Relaxed structures: Fm-3m Cu(100) on Fm-3m NaCl(100)

5 cells of Cu(100) on 2 of NaCl(100), with [031] along [001]; the film is strained by −1.6% and −1.6% in the plane and +2.1% along its normal. The learned potential PET-MAD placed the film on the substrate, for up to three pairs of terminations. DFT then relaxed up to 6 Å on each side of the interface, with the rest of the substrate held and the rest of the film rigid, and the same atoms of each slab alone.

The interface (Cl14Cu35Na14), relaxed in r2SCAN+rVV10:
63
Lattice="3.9255 3.9255 0 -3.9255 3.9255 0 0 0 43.2" pbc="T T F"
Cl -1.96 1.96 6.522
Cl -1.96 5.886 6.522
Na -3.922 3.925 6.628
Na 0.003 3.925 6.628
Na -1.952 1.968 9.336
Na -1.952 5.893 9.336
Cl -3.923 3.925 9.367
Cl 0.002 3.925 9.367
Na 0 0 12.134
Cl -1.963 1.963 12.134
Cl 1.963 1.963 12.134
Na 0 3.926 12.134
Cl 0 0 14.91
Na -1.963 1.963 14.91
Na 1.963 1.963 14.91
Cl 0 3.926 14.91
Na 0 0 17.685
Cl -1.963 1.963 17.685
Cl 1.963 1.963 17.685
Na 0 3.926 17.685
Na 1.971 1.972 20.441
Na 1.955 5.88 20.44
Cl 0.008 0.008 20.45
Cl -0.008 3.918 20.451
Cl 1.991 1.991 23.22
Na -3.898 3.933 23.194
Na -0.028 3.92 23.196
Cl 1.935 5.861 23.216
Cu 1.184 5.452 25.936
Cu -1.192 6.254 25.93
Cu -1.968 3.891 26.023
Cu -0.384 0.751 26.073
Cu 0.375 3.105 26.069
Cu 1.187 1.536 27.798
Cu -1.196 2.32 27.8
Cu 1.958 3.89 27.779
Cu -0.393 4.694 27.759
Cu 0.384 7.013 27.761
Cu -0.394 0.746 29.6
Cu 0.385 3.109 29.6
Cu -1.967 3.891 29.597
Cu 1.169 5.458 29.599
Cu -1.179 6.248 29.599
Cu 1.173 1.535 31.419
Cu -1.182 2.32 31.419
Cu 1.958 3.89 31.419
Cu -0.397 4.676 31.419
Cu 0.388 7.031 31.419
Cu -0.397 0.751 33.213
Cu 0.388 3.106 33.213
Cu -1.967 3.891 33.213
Cu 1.173 5.461 33.213
Cu -1.182 6.246 33.213
Cu 1.172 1.533 35.024
Cu -1.184 2.318 35.024
Cu 1.957 3.888 35.024
Cu -0.399 4.674 35.024
Cu 0.387 7.029 35.024
Cu -0.397 0.747 36.782
Cu 0.388 3.102 36.782
Cu -1.968 3.888 36.782
Cu 1.173 5.458 36.782
Cu -1.183 6.243 36.782

The strained slab of Fm-3m Cu(100) alone (Cu35), relaxed in r2SCAN+rVV10:
35
Lattice="3.9255 3.9255 0 -3.9255 3.9255 0 0 0 24" pbc="T T F"
Cu -0.388 0.748 6.594
Cu 0.396 3.103 6.595
Cu -1.959 3.888 6.595
Cu 1.182 5.458 6.594
Cu -1.174 6.243 6.594
Cu 1.181 1.533 8.365
Cu -1.174 2.318 8.365
Cu 1.967 3.888 8.365
Cu -0.389 4.673 8.365
Cu 0.396 7.028 8.365
Cu -0.389 0.748 10.184
Cu 0.396 3.103 10.184
Cu -1.959 3.888 10.184
Cu 1.182 5.459 10.184
Cu -1.174 6.244 10.184
Cu 1.182 1.533 12.002
Cu -1.173 2.319 12.002
Cu 1.967 3.889 12.002
Cu -0.388 4.674 12.002
Cu 0.397 7.029 12.002
Cu -0.388 0.749 13.795
Cu 0.397 3.104 13.795
Cu -1.958 3.889 13.795
Cu 1.182 5.459 13.795
Cu -1.173 6.244 13.795
Cu 1.181 1.531 15.607
Cu -1.175 2.316 15.607
Cu 1.966 3.886 15.607
Cu -0.39 4.672 15.607
Cu 0.395 7.027 15.607
Cu -0.389 0.745 17.364
Cu 0.397 3.101 17.364
Cu -1.959 3.886 17.364
Cu 1.182 5.456 17.364
Cu -1.174 6.241 17.364
